Relaxed point defects in Hg3CdSe4 (Pmn21)

Each is one defect in a periodic cell, named by the atoms that it adds and removes. Nearby atoms may have rearranged, and its site needn't be the most stable one. Unless it was free, the lattice is the bulk crystal's, which may come from another functional.

One interstitial Be atom (BeCd6Hg18Se24, charge +2), loosely relaxed in r2SCAN:
49
Lattice="0 7.5554 -7.1371 8.7254 0 -7.1371 -8.7254 -7.5554 -7.1371" pbc="T T T"
Cd -0.004 -1.227 -17.926
Hg 2.292 2.592 -17.862
Se -2.198 -2.455 -17.08
Se 0.099 1.247 -16.945
Hg -0.432 -6.245 -14.471
Hg -1.942 -2.779 -14.541
Cd -4.195 1.39 -14.358
Hg 6.232 4.808 -14.429
Hg 2.123 -2.041 -14.318
Hg -0.012 1.219 -14.288
Cd 4.421 1.169 -14.219
Se 2.228 2.443 -13.456
Se -4.707 -1.126 -13.437
Se -2.36 -5.002 -13.275
Se -0.144 -1.296 -13.289
Be -6.605 -0.046 -13.299
Se -2.106 2.533 -13.33
Hg -4.416 -1.133 -10.769
Hg 2.276 2.498 -10.829
Hg 6.567 2.57 -10.798
Hg 4.311 -1.176 -10.657
Hg 4.296 6.412 -10.69
Hg -1.964 -4.921 -10.575
Cd 0.014 -1.225 -10.609
Hg -2.131 2.566 -10.644
Hg -6.443 -4.977 -10.537
Se -2.238 -2.408 -9.866
Se 0.076 1.308 -9.858
Se 2.181 5.034 -9.918
Se -2.164 5.119 -9.854
Se -4.238 -6.219 -9.843
Se -6.576 -2.455 -9.786
Se 2.175 -2.491 -9.792
Se 4.422 1.328 -9.792
Se -4.305 1.313 -9.745
Hg 2.156 4.557 -7.372
Hg -2.137 -2.58 -7.232
Hg 0.055 1.106 -7.241
Cd 4.292 1.224 -7.167
Hg 2.171 -2.562 -7.097
Se -6.614 -5.406 -6.251
Se -2.105 2.447 -6.298
Se 0.251 6.395 -6.308
Se -4.317 -1.338 -6.199
Se -0.009 -1.321 -6.211
Se 4.371 -1.251 -6.233
Se 2.151 2.352 -6.101
Cd 0.023 -1.215 -3.554
Se 0.015 1.301 -2.761

One interstitial Be atom (BeCd6Hg18Se24), loosely relaxed in r2SCAN:
49
Lattice="0 7.5554 -7.1371 8.7254 0 -7.1371 -8.7254 -7.5554 -7.1371" pbc="T T T"
Hg 2.632 2.799 -17.888
Cd 0.017 -0.814 -17.792
Se 0.038 1.836 -17.679
Se -2.107 -2.273 -16.947
Hg -0.015 0.266 -14.764
Hg 0.078 -6.697 -14.532
Hg 6.51 4.979 -14.359
Hg -2.179 -2.417 -14.312
Hg 2.039 -2.173 -14.323
Cd -4.338 1.23 -14.128
Cd 4.318 1.382 -14.147
Se -2.058 2.345 -13.46
Se -2.124 -5.101 -13.441
Se -4.418 -1.315 -13.383
Se 1.999 2.342 -13.417
Se -0.036 -2.461 -12.714
Be 0.025 -4.708 -12.491
Hg -2.095 2.611 -10.863
Hg 2.293 2.581 -10.842
Hg -6.536 -4.825 -10.659
Hg -2.52 -4.765 -10.689
Hg -4.372 -1.103 -10.735
Hg 4.402 -1.052 -10.685
Hg 6.516 2.783 -10.712
Hg 4.373 6.436 -10.724
Cd 0.026 -1.19 -10.362
Se -2.157 5.121 -9.863
Se 2.192 5.112 -9.85
Se -6.626 -2.294 -9.825
Se 0.06 1.368 -9.79
Se -4.459 -6.204 -9.686
Se -4.213 1.361 -9.705
Se 4.426 1.43 -9.717
Se 2.305 -2.362 -9.648
Se -2.287 -2.35 -9.648
Hg 2.151 4.913 -7.221
Hg 0.038 1.163 -7.135
Cd 4.375 1.163 -7.073
Hg -2.365 -2.719 -6.968
Hg 2.142 -2.717 -6.968
Se -6.594 -5.031 -6.357
Se -0.065 -1.336 -6.259
Se 4.35 -1.324 -6.231
Se -4.429 -1.189 -6.214
Se -2.142 2.505 -6.221
Se 2.228 2.463 -6.194
Se -0.005 6.149 -6.163
Cd 0.031 -1.193 -3.621
Se -0.024 1.355 -2.792

One interstitial Be atom (BeCd6Hg18Se24, charge +1, atomic moments summing to 0.6 μB), loosely relaxed in r2SCAN:
49
Lattice="0 7.5554 -7.1371 8.7254 0 -7.1371 -8.7254 -7.5554 -7.1371" pbc="T T T"
Cd 0.011 -0.854 -17.925
Hg 2.607 2.783 -17.839
Se 0.016 1.773 -17.587
Se -2.071 -2.253 -16.921
Hg 0.05 -6.693 -14.559
Hg 0.039 0.929 -14.403
Hg 6.493 4.934 -14.399
Hg -2.233 -2.475 -14.296
Hg 2.071 -2.308 -14.318
Cd -4.431 1.147 -14.194
Cd 4.411 1.239 -14.214
Se -2.195 2.361 -13.454
Se -2.108 -5.124 -13.416
Se -4.448 -1.359 -13.385
Se 2.177 2.385 -13.385
Se -0.046 -2.398 -12.766
Be 0.007 -4.683 -12.43
Hg -2.059 2.614 -10.826
Hg -6.578 -4.769 -10.666
Hg -2.546 -4.816 -10.675
Hg -4.388 -1.129 -10.743
Hg 4.419 -1.037 -10.698
Hg 2.253 2.549 -10.731
Hg 6.521 2.809 -10.695
Hg 4.417 6.408 -10.719
Cd 0.02 -1.187 -10.4
Se -2.154 5.121 -9.893
Se 2.199 5.113 -9.895
Se -6.655 -2.256 -9.809
Se 0.046 1.35 -9.766
Se -4.517 -6.215 -9.72
Se -2.28 -2.376 -9.706
Se 2.296 -2.357 -9.692
Se -4.206 1.337 -9.748
Se 4.442 1.424 -9.712
Hg 2.152 4.859 -7.282
Hg -2.284 -2.656 -7.051
Cd 4.389 1.121 -7.069
Hg 0.042 1.209 -7.077
Hg 2.145 -2.646 -7.038
Se -6.633 -5.065 -6.304
Se -0.047 -1.335 -6.267
Se 4.371 -1.359 -6.223
Se -4.42 -1.273 -6.215
Se 2.255 2.447 -6.191
Se -2.149 2.491 -6.207
Se -0.007 6.12 -6.25
Cd 0.032 -1.182 -3.625
Se -0.031 1.364 -2.814
